Relaxed crystal structures

HfW2O8 (P-31c), relaxed in r2SCAN+rVV10:
{"group": "P-31c", "cell": {"a": 10.041, "c": 11.406}, "sites": [["Hf", "2b", 0, 0, 0], ["Hf", "4f", "1/3", "2/3", 0.0358], ["W", "12i", 0.0222, 0.3457, 0.6536], ["O", "12i", 0.0048, 0.1686, 0.1054], ["O", "12i", 0.0601, 0.3696, 0.8027], ["O", "12i", 0.1603, 0.4947, 0.1346], ["O", "12i", 0.1624, 0.5025, 0.5673]]}

ZrMo2O8 (P-31c), relaxed in r2SCAN+rVV10:
{"group": "P-31c", "cell": {"a": 10.121, "c": 11.394}, "sites": [["Zr", "2b", 0, 0, 0], ["Zr", "4f", "1/3", "2/3", 0.03], ["Mo", "12i", 0.0168, 0.343, 0.6534], ["O", "12i", 0.0049, 0.1699, 0.1054], ["O", "12i", 0.052, 0.3647, 0.8007], ["O", "12i", 0.1623, 0.4956, 0.1314], ["O", "12i", 0.1611, 0.5001, 0.5723]]}

HfMo2O8 (Pmn21), relaxed in r2SCAN+rVV10:
{"group": "Pmn2_1", "cell": {"a": 5.866, "b": 7.269, "c": 9.131}, "sites": [["Hf", "2a", 0, 0.2616, 0], ["Mo", "2a", 0, 0.4206, 0.599], ["Mo", "2a", 0, 0.9552, 0.3245], ["O", "2a", 0, 0.2194, 0.5026], ["O", "2a", 0, 0.3753, 0.79], ["O", "2a", 0, 0.776, 0.206], ["O", "2a", 0, 0.1546, 0.2058], ["O", "4b", 0.2555, 0.4462, 0.0518], ["O", "4b", 0.2435, 0.08, 0.9282]]}

HfW2O8 (C2/c), relaxed in r2SCAN+rVV10:
{"group": "C2/c", "cell": {"a": 11.787, "b": 7.475, "c": 7.412, "beta": 122.11}, "sites": [["Hf", "4e", 0, 0.0202, 0.25], ["W", "8f", 0.2293, 0.2698, 0.7612], ["O", "8f", 0.0903, 0.1154, 0.5793], ["O", "8f", 0.158, 0.4764, 0.663], ["O", "8f", 0.1395, 0.2139, 0.2916], ["O", "8f", 0.1504, 0.1743, 0.9376]]}

ZrW2O8 (P-31c), relaxed in r2SCAN:
{"group": "P-31c", "cell": {"a": 10.151, "c": 11.848}, "sites": [["Zr", "2b", 0, 0, 0], ["Zr", "4f", "1/3", "2/3", 0.0281], ["W", "12i", 0.0177, 0.3435, 0.6494], ["O", "12i", 0.0008, 0.1678, 0.1015], ["O", "12i", 0.049, 0.3635, 0.7931], ["O", "12i", 0.1614, 0.495, 0.1245], ["O", "12i", 0.164, 0.5015, 0.5727]]}

ZrMo2O8 (C2/m), relaxed in r2SCAN+rVV10:
{"group": "C2/m", "cell": {"a": 9.713, "b": 6.024, "c": 5.383, "beta": 94.35}, "sites": [["Zr", "2a", 0, 0, 0], ["Mo", "4i", 0.3452, 0, 0.3172], ["O", "4i", 0.3882, 0, 0.6325], ["O", "4i", 0.1612, 0, 0.284], ["O", "8j", 0.393, 0.2554, 0.1757]]}

HfMo2O8 (R-3), relaxed in r2SCAN+rVV10:
{"group": "R-3", "cell": {"a": 5.589, "c": 21.49}, "sites": [["Hf", "3a", 0, 0, 0], ["Mo", "6c", 0, 0, 0.251], ["O", "6c", 0, 0, 0.1725], ["O", "18f", 0.3349, 0.2618, 0.0543]]}

HfMo2O8 (R-3m), relaxed in r2SCAN+rVV10:
{"group": "R-3m", "cell": {"a": 5.865, "c": 21.664}, "sites": [["Hf", "3a", 0, 0, 0], ["Mo", "6c", 0, 0, 0.2517], ["O", "6c", 0, 0, 0.1738], ["O", "18h", 0.3346, 0.1673, 0.0538]]}

HfMo2O8 (P213), relaxed in r2SCAN+rVV10:
{"group": "P2_13", "cell": {"a": 9.13}, "sites": [["Hf", "4a", 0.0007, 0.0007, 0.0007], ["Mo", "4a", 0.3364, 0.3364, 0.3364], ["Mo", "4a", 0.6039, 0.6039, 0.6039], ["O", "12b", 0.2068, 0.433, 0.4486], ["O", "12b", 0.7913, 0.5694, 0.561], ["O", "4a", 0.4961, 0.4961, 0.4961], ["O", "4a", 0.2293, 0.2293, 0.2293]]}

HfW2O8 (Cmmm), relaxed in r2SCAN+rVV10:
{"group": "Cmmm", "cell": {"a": 3.886, "b": 21.229, "c": 3.849}, "sites": [["Hf", "2a", 0, 0, 0], ["W", "4i", 0, 0.1862, 0], ["O", "2b", 0.5, 0, 0], ["O", "2d", 0, 0, 0.5], ["O", "4i", 0, 0.1055, 0], ["O", "4i", 0, 0.2926, 0], ["O", "4j", 0, 0.1949, 0.5]]}
